Relaxed structures from a DFT study of Nb on Ir's site at the coherent twin boundary on (111) in Ir (Fm-3m)

They can include metastable forms and reference structures, such as a clean host or a free molecule. Learned potentials proposed many of the starting structures, and made any amorphous part.

A guest at one site (Ir191Nb), relaxed in r2SCAN:
192
Lattice="8.1569 -4.7094 0 0 9.4187 0 0 0 35.5277" pbc="T T T"
Ir 4.078 -2.355 -0.003
Ir 6.8 -2.36 -0.003
Nb 0 0 -0.003
Ir 2.713 0 -0.003
Ir 5.438 0 -0.003
Ir 1.357 2.35 -0.003
Ir 4.078 2.355 -0.003
Ir 6.8 2.36 -0.003
Ir 0 4.709 -0.003
Ir 2.719 4.709 -0.003
Ir 5.444 4.709 -0.003
Ir 1.357 7.069 -0.003
Ir 5.438 -3.14 2.216
Ir 1.36 -0.785 2.22
Ir 4.079 -0.787 2.219
Ir 6.799 -0.783 2.219
Ir 0 1.571 2.22
Ir 2.719 1.57 2.216
Ir 5.436 1.571 2.219
Ir 1.358 3.926 2.219
Ir 4.078 3.922 2.219
Ir 6.797 3.924 2.22
Ir 0 6.279 2.216
Ir 2.721 6.28 2.219
Ir 6.799 -3.925 4.442
Ir 5.442 -1.571 4.442
Ir 1.358 0.784 4.442
Ir 4.075 0.782 4.442
Ir 6.797 0.789 4.442
Ir 2.715 3.138 4.442
Ir 1.36 5.499 4.442
Ir 4.082 5.491 4.442
Ir 0 7.851 4.442
Ir 2.733 -1.578 4.47
Ir 5.423 3.131 4.47
Ir 0 3.156 4.47
Ir 0 0 6.648
Ir 4.08 -2.356 6.654
Ir 6.797 -2.355 6.657
Ir 2.718 0.001 6.657
Ir 5.438 0 6.654
Ir 1.36 2.354 6.657
Ir 4.076 2.354 6.654
Ir 6.798 2.355 6.657
Ir 0 4.712 6.654
Ir 2.719 4.709 6.654
Ir 5.438 4.71 6.657
Ir 1.359 7.064 6.657
Ir 5.437 -3.139 8.88
Ir 1.359 -0.785 8.882
Ir 4.078 -0.786 8.885
Ir 6.798 -0.785 8.885
Ir 0 1.569 8.882
Ir 2.72 1.57 8.88
Ir 5.437 1.571 8.885
Ir 1.359 3.925 8.885
Ir 4.079 3.924 8.885
Ir 6.798 3.925 8.882
Ir 0 6.278 8.88
Ir 2.72 6.28 8.885
Ir 4.078 -2.354 11.111
Ir 6.798 -2.354 11.111
Ir 0 0 11.111
Ir 2.719 0 11.111
Ir 5.438 0 11.11
Ir 1.359 2.355 11.111
Ir 4.079 2.355 11.111
Ir 6.797 2.355 11.111
Ir 0 4.709 11.111
Ir 2.719 4.709 11.11
Ir 5.438 4.709 11.111
Ir 1.36 7.064 11.111
Ir 6.797 -3.924 13.318
Ir 2.719 -1.57 13.32
Ir 5.438 -1.57 13.318
Ir 1.36 0.785 13.318
Ir 4.079 0.785 13.318
Ir 6.797 0.785 13.318
Ir 0 3.14 13.32
Ir 2.719 3.14 13.318
Ir 5.438 3.139 13.32
Ir 1.359 5.494 13.318
Ir 4.078 5.494 13.318
Ir 0 7.849 13.318
Ir 5.438 -3.14 15.541
Ir 1.359 -0.785 15.541
Ir 4.078 -0.785 15.541
Ir 6.798 -0.785 15.541
Ir 0 1.57 15.541
Ir 2.719 1.57 15.541
Ir 5.438 1.57 15.541
Ir 1.359 3.925 15.541
Ir 4.078 3.924 15.541
Ir 6.798 3.925 15.541
Ir 0 6.28 15.541
Ir 2.719 6.279 15.541
Ir 4.078 -2.355 17.76
Ir 6.797 -2.354 17.76
Ir 0 0 17.76
Ir 2.719 0 17.76
Ir 5.438 0 17.76
Ir 1.36 2.355 17.76
Ir 4.078 2.355 17.76
Ir 6.797 2.354 17.76
Ir 0 4.709 17.76
Ir 2.719 4.709 17.76
Ir 5.438 4.709 17.76
Ir 1.36 7.064 17.76
Ir 6.798 -3.925 19.98
Ir 2.719 -1.57 19.979
Ir 5.438 -1.57 19.98
Ir 1.359 0.785 19.98
Ir 4.078 0.785 19.98
Ir 6.798 0.785 19.98
Ir 0 3.139 19.979
Ir 2.719 3.139 19.98
Ir 5.438 3.14 19.979
Ir 1.359 5.494 19.98
Ir 4.078 5.494 19.98
Ir 0 7.849 19.98
Ir 5.438 -3.139 22.2
Ir 1.36 -0.785 22.202
Ir 4.079 -0.785 22.202
Ir 6.797 -0.785 22.202
Ir 0 1.57 22.202
Ir 2.719 1.57 22.2
Ir 5.438 1.57 22.202
Ir 1.359 3.925 22.202
Ir 4.078 3.924 22.202
Ir 6.797 3.924 22.202
Ir 0 6.279 22.2
Ir 2.719 6.279 22.202
Ir 4.079 -2.355 24.409
Ir 6.797 -2.355 24.409
Ir 0 0 24.41
Ir 2.719 0 24.409
Ir 5.438 0 24.411
Ir 1.36 2.355 24.409
Ir 4.078 2.354 24.409
Ir 6.798 2.354 24.409
Ir 0 4.71 24.409
Ir 2.719 4.709 24.411
Ir 5.438 4.71 24.409
Ir 1.359 7.064 24.409
Ir 6.798 -3.925 26.639
Ir 2.72 -1.57 26.64
Ir 5.437 -1.571 26.636
Ir 1.359 0.785 26.639
Ir 4.078 0.786 26.636
Ir 6.798 0.785 26.636
Ir 0 3.14 26.64
Ir 2.72 3.139 26.636
Ir 5.437 3.139 26.64
Ir 1.359 5.494 26.636
Ir 4.079 5.495 26.636
Ir 0 7.849 26.639
Ir 4.076 -2.354 28.866
Ir 6.798 -2.355 28.864
Ir 0 0 28.872
Ir 2.718 -0.001 28.864
Ir 5.438 0 28.867
Ir 1.359 2.355 28.864
Ir 4.08 2.356 28.866
Ir 6.797 2.355 28.864
Ir 0 4.707 28.866
Ir 2.719 4.709 28.867
Ir 5.438 4.709 28.864
Ir 1.36 7.065 28.864
Ir 5.423 -3.131 31.051
Ir 1.358 -0.784 31.079
Ir 4.075 -0.782 31.078
Ir 6.797 -0.789 31.078
Ir 0 1.568 31.079
Ir 2.733 1.578 31.051
Ir 5.442 1.571 31.078
Ir 1.36 3.92 31.078
Ir 4.082 3.927 31.078
Ir 6.799 3.925 31.079
Ir 0 6.262 31.051
Ir 2.715 6.281 31.078
Ir 6.797 -3.924 33.3
Ir 2.719 -1.57 33.304
Ir 5.436 -1.571 33.302
Ir 1.36 0.785 33.3
Ir 4.079 0.787 33.302
Ir 6.799 0.783 33.302
Ir 0 3.139 33.304
Ir 2.721 3.139 33.302
Ir 5.438 3.14 33.304
Ir 1.358 5.493 33.302
Ir 4.078 5.497 33.302
Ir 0 7.848 33.3
